Relaxed crystal structures

Ge2As2Te (Cmc21), relaxed in r2SCAN+rVV10:
{"group": "Cmc2_1", "cell": {"a": 11.785, "b": 6.823, "c": 6.472}, "sites": [["Ge", "8b", 0.1776, 0.1476, 0.28], ["As", "8b", 0.1491, 0.1893, 0.6571], ["Te", "4a", 0, 0.3235, 0.1236]]}

As2PoTe2 (C2/m), relaxed in r2SCAN+rVV10:
{"group": "C2/m", "cell": {"a": 14.686, "b": 4.073, "c": 9.988, "beta": 95.49}, "sites": [["As", "4i", 0.6215, 0, 0.4464], ["As", "4i", 0.2014, 0, 0.1432], ["Te", "4i", 0.0374, 0, 0.2942], ["Te", "4i", 0.779, 0, 0.3387], ["Po", "4i", 0.3768, 0, 0.0377]]}

As2PoTe2 (C2/m), relaxed in r2SCAN+rVV10:
{"group": "C2/m", "cell": {"a": 14.496, "b": 4.06, "c": 10.158, "beta": 95.19}, "sites": [["As", "4i", 0.613, 0, 0.4333], ["As", "4i", 0.2066, 0, 0.14], ["Te", "4i", 0.0326, 0, 0.2825], ["Po", "4i", 0.7856, 0, 0.3379], ["Te", "4i", 0.3718, 0, 0.0311]]}

As2PoTe2 (P21/c), relaxed in r2SCAN+rVV10:
{"group": "P2_1/n", "cell": {"a": 13.226, "b": 10.637, "c": 4.462, "beta": 90.55}, "sites": [["As", "4e", 0.2658, 0.2012, 0.935], ["As", "4e", 0.4874, 0.3373, 0.4106], ["Te", "4e", 0.4078, 0.1223, 0.5631], ["Te", "4e", 0.3422, 0.4219, 0.0496], ["Po", "4e", 0.1193, 0.302, 0.5544]]}

As2PoTe2 (Pnma), relaxed in r2SCAN+rVV10:
{"group": "Pnma", "cell": {"a": 14.282, "b": 4.026, "c": 10.999}, "sites": [["As", "4c", 0.531, 0.25, 0.1523], ["As", "4c", 0.6131, 0.75, 0.4337], ["Po", "4c", 0.6307, 0.75, 0.0192], ["Te", "4c", 0.6928, 0.25, 0.2972], ["Te", "4c", 0.4506, 0.75, 0.3285]]}

As2Te3 (Pnma), relaxed in r2SCAN+rVV10:
{"group": "Pnma", "cell": {"a": 15.272, "b": 3.98, "c": 10.569}, "sites": [["As", "4c", 0.5347, 0.25, 0.1461], ["As", "4c", 0.6124, 0.75, 0.4341], ["Te", "4c", 0.6182, 0.75, 0.0057], ["Te", "4c", 0.6893, 0.25, 0.2963], ["Te", "4c", 0.4591, 0.75, 0.3242]]}

RaCd2As2 (P-3m1), relaxed in r2SCAN+rVV10:
{"group": "P-3m1", "cell": {"a": 4.552, "c": 7.897}, "sites": [["Ra", "1a", 0, 0, 0], ["Cd", "2d", "1/3", "2/3", 0.6263], ["As", "2d", "1/3", "2/3", 0.2707]]}
